Relaxed point defects in Pt5Ga2Si8 (I4/m)

Each is one defect in a periodic cell, named by the atoms that it adds and removes. Nearby atoms may have rearranged, and its site needn't be the most stable one. Unless it was free, the lattice is the bulk crystal's, which may come from another functional.

P in place of one Pt atom (Ga8PPt19Si32), relaxed in r2SCAN:
60
Lattice="9.1371 0 -5.7925 0 -9.1371 -5.7925 -9.1371 0 -5.7925" pbc="T T T"
Pt 2.641 -8.141 -14.487
Pt -0.994 -6.477 -14.467
Si -1.874 -8.253 -13.019
Si 0.858 -7.29 -13.011
Si 3.704 -6.425 -13.019
Si -2.712 -5.402 -13.036
Ga -0.013 -4.56 -12.997
Pt -9.091 -9.098 -11.585
Pt -0.023 -9.116 -11.585
Pt 5.547 -7.253 -11.585
Pt -3.613 -7.181 -11.585
Pt 1.919 -5.563 -11.585
Pt -1.927 -3.535 -11.585
Si -1.874 -8.253 -10.152
Si 0.858 -7.29 -10.159
Si 3.704 -6.425 -10.151
Ga -0.013 -4.56 -10.173
Si 2.72 -3.697 -10.15
Si 7.284 -8.272 -10.137
Si -8.302 -7.309 -10.083
Si -5.397 -6.431 -10.067
Si 6.396 -5.461 -10.13
Si -2.712 -5.402 -10.134
Si -3.7 -2.707 -10.116
Si -0.873 -1.818 -10.142
Si 1.87 -0.889 -10.146
Pt 2.641 -8.141 -8.683
Pt -0.994 -6.477 -8.703
Pt -4.577 -4.572 -8.682
Pt 4.56 -4.572 -8.696
Pt 0.984 -2.661 -8.699
Pt -2.659 -0.977 -8.678
Si 0.835 -7.309 -7.295
Si 3.74 -6.431 -7.31
Ga 0.013 -4.578 -7.275
Si 2.738 -3.664 -7.31
Si 5.437 -2.707 -7.262
Si -1.853 -8.272 -7.241
Si -2.741 -5.461 -7.247
Si -6.417 -3.697 -7.227
Si -3.659 -2.735 -7.242
Si -0.873 -1.837 -7.235
Si 8.264 -1.818 -7.236
Si -7.267 -0.889 -7.231
Si 1.824 -0.858 -7.237
Ga -4.569 -0.006 -7.233
Ga 4.551 -0.022 -7.244
P 1.99 -5.624 -5.793
Pt -1.863 -3.63 -5.793
Pt 3.548 -1.953 -5.793
Pt -5.522 -1.938 -5.793
Si -0.873 -1.837 -4.35
Ga -4.569 -0.006 -4.352
Ga 0.013 -4.578 -4.31
Si 2.738 -3.664 -4.275
Si -3.659 -2.735 -4.343
Si 1.824 -0.858 -4.349
Ga 4.551 -0.022 -4.341
Pt 0.984 -2.661 -2.887
Pt -2.659 -0.977 -2.907

P in place of one Ga atom (Ga7PPt20Si32), relaxed in r2SCAN:
60
Lattice="9.1371 0 -5.7925 0 -9.1371 -5.7925 -9.1371 0 -5.7925" pbc="T T T"
Pt 2.671 -8.144 -14.486
Pt -0.954 -6.434 -14.529
Si -1.84 -8.207 -13.056
Si -2.718 -5.425 -13.051
Ga -4.564 -9.135 -13.032
Ga 4.572 -9.135 -13.031
Si 0.886 -7.272 -13.045
Si 3.721 -6.416 -13.035
Ga 0.004 -4.566 -12.975
Pt -0.006 -9.099 -11.611
Pt -3.592 -7.194 -11.602
Pt 5.564 -7.233 -11.577
Pt 1.935 -5.558 -11.588
Pt -1.927 -3.575 -11.587
Ga -4.564 -9.135 -10.16
Si -1.863 -8.253 -10.154
Si 7.316 -8.271 -10.154
Si -8.249 -7.355 -10.156
Si 1.871 -0.88 -10.154
Ga 4.573 -9.135 -10.111
Si 0.875 -7.283 -10.143
Si -5.427 -6.392 -10.117
Si 3.691 -6.433 -10.117
Si 6.353 -5.45 -10.115
Si -2.713 -5.437 -10.128
Ga 0.004 -4.567 -10.135
Si 2.721 -3.695 -10.129
Si -3.682 -2.699 -10.116
Si -0.866 -1.849 -10.143
Pt 2.632 -8.162 -8.669
Pt -0.987 -6.498 -8.683
Pt -4.529 -4.556 -8.66
Pt 4.537 -4.577 -8.66
Pt 0.996 -2.636 -8.684
Pt -2.623 -0.97 -8.669
Ga 0.004 -4.567 -7.296
Si -6.411 -3.707 -7.259
Si 8.259 -1.86 -7.252
Si -7.288 -0.924 -7.263
Si -1.846 -8.283 -7.236
Si 0.863 -7.288 -7.22
Si 3.646 -6.411 -7.215
Si -2.702 -5.448 -7.226
Si 2.71 -3.684 -7.226
Si -3.637 -2.721 -7.215
Si 5.424 -2.716 -7.242
Si -0.855 -1.844 -7.22
Si 1.854 -0.85 -7.237
Pt -5.537 -1.938 -5.81
Pt 3.581 -1.9 -5.784
Pt -9.123 -0.033 -5.818
Pt 1.872 -5.525 -5.742
Pt -1.864 -3.608 -5.743
Si -0.88 -1.778 -4.364
Si 1.83 -0.86 -4.361
P 0.004 -4.566 -4.343
Si 2.792 -3.682 -4.322
Si -3.701 -2.74 -4.324
Pt 0.963 -2.697 -2.943
Pt -2.663 -0.989 -2.901

P in place of one Si atom (Ga8PPt20Si31), relaxed in r2SCAN:
60
Lattice="9.1371 0 -5.7925 0 -9.1371 -5.7925 -9.1371 0 -5.7925" pbc="T T T"
Pt 2.648 -8.148 -14.484
Pt -0.989 -6.482 -14.479
Ga 4.553 -9.13 -13.043
Si -1.833 -8.276 -13.032
Si 0.873 -7.29 -12.99
Si 3.693 -6.406 -13.045
Si -2.702 -5.436 -13.05
Ga 0.01 -4.567 -13.032
Pt -3.559 -7.218 -11.603
Pt 5.549 -7.213 -11.597
Pt 1.926 -5.545 -11.576
Pt -1.909 -3.572 -11.592
Ga -4.564 -9.125 -10.143
Si -1.844 -8.267 -10.144
Si 7.254 -8.277 -10.143
P -8.268 -7.279 -10.144
Si 0.87 -7.287 -10.14
Si -5.396 -6.405 -10.139
Si 3.706 -6.41 -10.129
Si -2.722 -5.427 -10.14
Si 6.415 -5.442 -10.129
Ga 0.002 -4.562 -10.133
Si 2.732 -3.696 -10.12
Si -3.696 -2.72 -10.135
Si -0.856 -1.847 -10.138
Si 1.862 -0.904 -10.14
Pt 2.663 -8.152 -8.696
Pt -0.999 -6.478 -8.695
Pt -4.571 -4.558 -8.688
Pt 4.575 -4.571 -8.678
Pt 0.993 -2.659 -8.67
Pt -2.639 -0.997 -8.685
Si 0.872 -7.285 -7.273
Si -2.726 -5.43 -7.251
Si -1.847 -8.257 -7.232
Si 3.709 -6.423 -7.248
Ga -0.001 -4.578 -7.231
Si -6.409 -3.694 -7.239
Si 2.727 -3.712 -7.235
Si -3.692 -2.723 -7.245
Si 5.442 -2.717 -7.246
Si -0.866 -1.854 -7.224
Si 8.274 -1.825 -7.22
Si -7.277 -0.858 -7.224
Si 1.846 -0.865 -7.233
Ga -4.558 -0.003 -7.246
Pt 0.002 -9.134 -5.792
Pt 1.93 -5.549 -5.799
Pt -1.918 -3.587 -5.787
Pt -5.541 -1.917 -5.79
Pt 3.581 -1.919 -5.797
Pt 0.002 -0.009 -5.785
Ga 0.001 -4.538 -4.338
Si 2.718 -3.693 -4.333
Si -3.692 -2.72 -4.327
Si -0.873 -1.842 -4.339
Si 1.853 -0.873 -4.348
Ga 4.575 -0.006 -4.349
Pt 0.992 -2.639 -2.877
Pt -2.651 -0.976 -2.886
